Relaxed structures: P63/mmc Ti(0001) on F-43m GaSb(111)A

9 cells of Ti(0001) on 4 of GaSb(111)A, with [2-1-10] along [10-1]; the film is strained by −1.7% and −1.7% in the plane and +1.1% along its normal. The learned potential PET-MAD placed the film on the substrate, for up to three pairs of terminations. DFT then relaxed up to 6 Å on each side of the interface, with the rest of the substrate held and the rest of the film rigid, and the same atoms of each slab alone.

The interface (Ga28Sb28Ti45), relaxed in r2SCAN+rVV10:
101
Lattice="8.6404 0 0 -4.3202 7.4828 0 0 0 48" pbc="T T F"
Ga 6.496 1.234 7.001
Sb -2.151 6.231 8.117
Sb -0.083 2.436 8.383
Sb 4.427 2.434 8.378
Sb 2.173 6.338 8.384
Ga 2.172 3.735 8.958
Ga -2.151 3.876 9.305
Ga -4.188 7.411 9.306
Ga -0.111 7.408 9.303
Sb 2.162 3.74 11.772
Sb -2.159 3.747 11.945
Sb -4.312 7.479 11.944
Sb -0.005 7.479 11.943
Ga 2.16 1.247 12.779
Ga 6.48 1.247 12.779
Ga 0 4.989 12.779
Ga 4.32 4.989 12.779
Sb 2.16 1.247 15.424
Sb 6.48 1.247 15.424
Sb 0 4.989 15.424
Sb 4.32 4.989 15.424
Ga 0 2.494 16.306
Ga 4.32 2.494 16.306
Ga -2.16 6.236 16.306
Ga 2.16 6.236 16.306
Sb 0 2.494 18.952
Sb 4.32 2.494 18.952
Sb -2.16 6.236 18.952
Sb 2.16 6.236 18.952
Ga 0 0 19.834
Ga 4.32 0 19.834
Ga -2.16 3.741 19.834
Ga 2.16 3.741 19.834
Sb 0 0 22.479
Sb 4.32 0 22.479
Sb -2.16 3.741 22.479
Sb 2.16 3.741 22.479
Ga 2.16 1.247 23.361
Ga 6.48 1.247 23.361
Ga 0 4.989 23.361
Ga 4.32 4.989 23.361
Sb 6.472 1.143 26.047
Sb 2.189 1.252 25.985
Sb -0.07 4.957 25.981
Sb 4.202 5.064 26.044
Ga 0.003 2.463 26.815
Ga 4.355 2.538 26.784
Ga -2.202 6.248 26.854
Ga 1.96 6.148 27.183
Sb 0.635 2.759 29.448
Sb 3.885 7.378 29.375
Sb 4.443 2.591 29.47
Ga 2.467 4.91 29.515
Sb -1.729 6.621 29.518
Ga 1.072 7.229 29.541
Ga -1.852 3.896 29.936
Ti 1.103 0.626 31.708
Ti 3.978 0.602 31.682
Ti 2.522 3.147 31.657
Ti 3.977 5.604 31.705
Ti 6.806 0.575 31.782
Ti 1.058 5.594 31.865
Ti -0.437 3.098 32.001
Ti 5.448 3.112 32.039
Ti -1.814 5.518 32.034
Ti 2.511 1.46 34.002
Ti 3.882 3.983 34.047
Ti -0.412 1.404 34.095
Ti 5.376 1.372 34.09
Ti 1.067 3.918 34.092
Ti -3.319 6.432 34.075
Ti 2.512 6.414 34.089
Ti -0.378 6.469 34.099
Ti -1.808 3.934 34.279
Ti 1.059 0.602 36.47
Ti 3.939 0.602 36.47
Ti 6.82 0.602 36.47
Ti -0.381 3.096 36.47
Ti 2.499 3.096 36.47
Ti 5.38 3.096 36.47
Ti -1.821 5.591 36.47
Ti 1.059 5.591 36.47
Ti 3.939 5.591 36.47
Ti -0.382 1.433 38.854
Ti 2.499 1.433 38.854
Ti 5.379 1.433 38.854
Ti -1.822 3.927 38.854
Ti 1.059 3.927 38.854
Ti 3.939 3.927 38.854
Ti -3.262 6.422 38.854
Ti -0.381 6.422 38.854
Ti 2.499 6.422 38.854
Ti 1.05 0.603 41.047
Ti 3.93 0.603 41.047
Ti 6.811 0.603 41.047
Ti -0.39 3.097 41.047
Ti 2.49 3.097 41.047
Ti 5.371 3.097 41.047
Ti -1.83 5.592 41.047
Ti 1.05 5.592 41.047
Ti 3.93 5.592 41.047

The strained slab of P63/mmc Ti(0001) alone (Ti45), relaxed in r2SCAN+rVV10:
45
Lattice="8.6404 0 0 -4.3202 7.4828 0 0 0 22.4" pbc="T T F"
Ti 1.021 0.625 6.627
Ti 3.901 0.625 6.627
Ti 6.781 0.625 6.627
Ti -0.419 3.119 6.627
Ti 2.461 3.119 6.627
Ti 5.341 3.119 6.627
Ti -1.859 5.614 6.627
Ti 1.021 5.614 6.627
Ti 3.901 5.614 6.627
Ti -0.407 1.45 8.807
Ti 2.474 1.45 8.807
Ti 5.354 1.45 8.807
Ti -1.847 3.944 8.807
Ti 1.034 3.944 8.807
Ti 3.914 3.944 8.807
Ti -3.287 6.438 8.807
Ti -0.407 6.438 8.807
Ti 2.474 6.438 8.807
Ti 1.048 0.61 11.196
Ti 3.928 0.61 11.196
Ti 6.808 0.61 11.196
Ti -0.392 3.104 11.196
Ti 2.488 3.104 11.196
Ti 5.368 3.104 11.196
Ti -1.832 5.598 11.196
Ti 1.048 5.598 11.196
Ti 3.928 5.598 11.196
Ti -0.393 1.441 13.581
Ti 2.487 1.441 13.581
Ti 5.367 1.441 13.581
Ti -1.833 3.935 13.581
Ti 1.047 3.935 13.581
Ti 3.927 3.935 13.581
Ti -3.273 6.429 13.581
Ti -0.393 6.429 13.581
Ti 2.487 6.429 13.581
Ti 1.039 0.611 15.773
Ti 3.919 0.611 15.773
Ti 6.799 0.611 15.773
Ti -0.401 3.105 15.773
Ti 2.479 3.105 15.773
Ti 5.359 3.105 15.773
Ti -1.841 5.599 15.773
Ti 1.039 5.599 15.773
Ti 3.919 5.599 15.773

The interface (Ga28Sb28Ti45), relaxed in r2SCAN+rVV10:
101
Lattice="8.6404 0 0 -4.3202 7.4828 0 0 0 48" pbc="T T F"
Sb 4.328 2.41 6.675
Sb -2.087 6.268 6.68
Sb 2.109 6.266 6.685
Ga 2.681 4.026 7.903
Ga 5.975 4.029 7.902
Ga 4.331 6.895 7.905
Ga 0.008 7.478 7.877
Sb 0.008 0.006 10.497
Sb -2.148 3.733 10.497
Sb 2.162 3.735 10.498
Sb 0.007 7.478 10.524
Ga 2.177 1.242 11.392
Ga 6.477 1.24 11.391
Ga 0.006 4.994 11.391
Ga 4.328 4.988 11.406
Sb 2.16 1.247 14.049
Sb 6.48 1.247 14.049
Sb 0 4.989 14.049
Sb 4.32 4.989 14.049
Ga 0 2.494 14.931
Ga 4.32 2.494 14.931
Ga -2.16 6.236 14.931
Ga 2.16 6.236 14.931
Sb 0 2.494 17.576
Sb 4.32 2.494 17.576
Sb -2.16 6.236 17.576
Sb 2.16 6.236 17.576
Ga 0 0 18.458
Ga 4.32 0 18.458
Ga -2.16 3.741 18.458
Ga 2.16 3.741 18.458
Sb 0 0 21.104
Sb 4.32 0 21.104
Sb -2.16 3.741 21.104
Sb 2.16 3.741 21.104
Ga 2.16 1.247 21.986
Ga 6.48 1.247 21.986
Ga 0 4.989 21.986
Ga 4.32 4.989 21.986
Sb 2.16 1.247 24.631
Sb 6.48 1.247 24.631
Sb 0 4.989 24.631
Sb 4.32 4.989 24.631
Ga -2.162 6.233 25.232
Ga -0.06 2.479 25.508
Ga 4.382 2.478 25.547
Ga 2.162 6.292 25.61
Sb -0.274 2.567 28.116
Sb 4.535 2.503 28.173
Ga 2.151 3.655 28.292
Sb 2.183 6.297 28.277
Ga 4.713 0.219 29.717
Ga 8.225 0.317 29.738
Sb -2.194 6.462 29.747
Ga 6.464 3.695 29.838
Sb 1.934 2.828 30.74
Ti -0.73 2.439 32.07
Ti 5.045 2.386 32.067
Ti 0.629 4.888 32.148
Ti -0.709 7.346 32.119
Ti -3.59 7.454 32.14
Ti 2.147 7.466 32.111
Ti -2.247 4.915 32.243
Ti 3.587 4.855 32.188
Ti 2.461 2.108 33.095
Ti 4.928 0.816 34.41
Ti 7.935 0.793 34.407
Ti 6.493 3.183 34.41
Ti 2.098 5.726 34.364
Ti -0.709 5.707 34.469
Ti 4.942 5.783 34.466
Ti 0.613 3.286 34.564
Ti 3.749 3.404 34.64
Ti 2.126 0.515 34.697
Ti -0.712 2.4 36.862
Ti 2.169 2.4 36.862
Ti 5.049 2.4 36.862
Ti -2.152 4.894 36.862
Ti 0.729 4.894 36.862
Ti 3.609 4.894 36.862
Ti -3.592 7.388 36.862
Ti -0.712 7.388 36.862
Ti 2.169 7.388 36.862
Ti 2.168 0.737 39.247
Ti 5.048 0.737 39.247
Ti 7.928 0.737 39.247
Ti 0.728 3.231 39.247
Ti 3.608 3.231 39.247
Ti 6.488 3.231 39.247
Ti -0.712 5.725 39.247
Ti 2.168 5.725 39.247
Ti 5.048 5.725 39.247
Ti -0.721 2.401 41.439
Ti 2.16 2.401 41.439
Ti 5.04 2.401 41.439
Ti -2.161 4.895 41.439
Ti 0.72 4.895 41.439
Ti 3.6 4.895 41.439
Ti -3.601 7.389 41.439
Ti -0.72 7.389 41.439
Ti 2.16 7.389 41.439
